Relaxed surfaces of Si2AuAs2P (Cmc21)

Miller indices refer to the conventional cell with roughly a = 11.5 Å, b = 6.7 Å, c = 6.4 Å. A slab's termination, or an adsorbate's site, needn't be the most stable one. Unless it was free, the lattice is the bulk crystal's, which may come from another functional.

A (310) slab (16 As, 8 Au, 8 P and 16 Si atoms), relaxed in r2SCAN:
48
Lattice="6.4814 0 0 0 11.6284 0 0 0 25.4614" pbc="T T F"
As 2.09 3.874 6.817
P 6.228 9.999 6.841
As 5.474 5.656 7.03
As 5.491 1.943 7.236
Au 4.169 9.053 7.542
Au 0.164 7.834 7.867
Si 0.049 3.898 8.117
As 2.443 0.128 8.249
Si 3.332 2.358 8.194
Si 3.424 5.356 8.15
P 2.516 7.481 8.281
Si 6.459 11.618 8.31
Au 3.396 3.843 10.145
P 5.995 3.874 10.356
Si 3.168 7.734 10.429
As 5.633 7.687 10.459
Si 3.209 11.597 10.479
As 5.633 11.522 10.559
P 2.654 1.901 11.543
Si 0.001 5.704 11.507
Au 0.288 1.97 11.582
As 2.444 5.794 11.623
As 2.366 9.649 11.565
Si 6.42 9.577 11.675
Si 3.18 1.897 13.73
As 5.606 1.825 13.84
As 5.685 5.68 13.782
Au 3.528 9.503 13.823
Si 3.241 5.769 13.898
P 5.894 9.572 13.862
As 2.392 11.58 14.846
As 2.393 3.787 14.946
Si 6.45 11.505 14.926
Si 6.408 3.739 14.976
P 2.754 7.599 15.049
Au 0.155 7.631 15.26
P 5.757 3.993 17.124
Si 3.218 11.484 17.095
Si 0.092 9.115 17.211
As 5.684 11.346 17.156
Si 0.183 6.117 17.255
Si 3.29 7.576 17.288
Au 3.405 3.639 17.538
Au 0.928 2.421 17.863
As 2.25 9.53 18.169
As 2.234 5.818 18.375
P 2.988 1.475 18.564
As 5.331 7.599 18.588

A (010) slab (16 As, 8 Au, 8 P and 16 Si atoms), relaxed in r2SCAN:
48
Lattice="6.4814 0 0 0 11.5311 0 0 0 25.5131" pbc="T T F"
As 2.38 3.696 6.903
As 2.38 7.835 6.903
P 2.796 0 7.2
Au 0.512 0 7.736
P 5.57 5.766 7.659
Si 0.409 4.045 7.999
Si 0.409 7.486 7.999
Au 3.277 5.766 8.211
Si 3.143 1.937 8.283
As 5.608 2.043 8.326
As 5.608 9.488 8.326
Si 3.143 9.594 8.283
Au 0.118 5.766 10.012
Si 6.438 1.837 10.531
As 2.376 1.993 10.545
P 2.544 5.766 10.537
As 2.376 9.538 10.545
Si 6.438 9.694 10.531
P 5.84 0 11.61
As 5.631 3.85 11.602
Si 3.184 3.94 11.637
Si 3.184 7.591 11.637
As 5.631 7.681 11.602
Au 3.489 0 11.663
Au 0.249 0 13.85
P 2.599 0 13.903
As 2.39 3.85 13.911
Si 6.425 3.94 13.876
Si 6.425 7.591 13.876
As 2.39 7.681 13.911
Si 3.198 1.837 14.982
As 5.616 1.993 14.968
P 5.785 5.766 14.976
As 5.616 9.538 14.968
Si 3.198 9.694 14.982
Au 3.358 5.766 15.501
Si 6.384 1.937 17.23
As 2.368 2.043 17.187
As 2.368 9.488 17.187
Si 6.384 9.594 17.23
Au 0.036 5.766 17.302
Si 3.65 4.045 17.514
Si 3.65 7.486 17.514
Au 3.752 0 17.777
P 2.33 5.766 17.854
P 6.037 0 18.313
As 5.62 3.696 18.61
As 5.62 7.835 18.61

A (110) slab (8 As, 4 Au, 4 P and 8 Si atoms), relaxed in r2SCAN with the first 8 atoms held:
24
Lattice="6.4814 0 0 0 6.6763 0 0 0 23.9598" pbc="T T F"
Au 3.497 2.136 11.036
P 5.867 2.18 10.961
Si 6.465 4.319 10.996
As 2.396 4.447 11.011
Au 0.256 1.034 12.924
As 5.636 5.398 12.949
P 2.626 0.99 12.999
Si 3.225 5.527 12.964
As 5.552 1.832 7.074
P 2.73 4.272 7.269
Au 0.455 3.849 7.63
Si 3.644 2.491 8.199
As 2.274 0.875 9.061
Si 6.404 1.084 9.088
Si 3.246 5.444 9.055
As 5.65 5.51 9.126
As 2.41 4.335 14.834
Si 3.164 2.085 14.872
As 5.515 2.294 14.899
Si 0.005 4.402 14.905
Si 0.403 0.679 15.761
Au 3.695 5.996 16.33
P 5.97 5.574 16.691
As 2.311 1.337 16.885
